Relaxed crystal structures

HeSr3Al2O6 (I4/mmm), relaxed in r2SCAN:
{"group": "I4/mmm", "cell": {"a": 3.75, "c": 20.446}, "sites": [["Sr", "2a", 0, 0, 0], ["Sr", "4e", 0, 0, 0.1831], ["Al", "4e", 0, 0, 0.3932], ["O", "4e", 0, 0, 0.3058], ["O", "8g", 0, 0.5, 0.0874], ["He", "2b", 0, 0, 0.5]]}
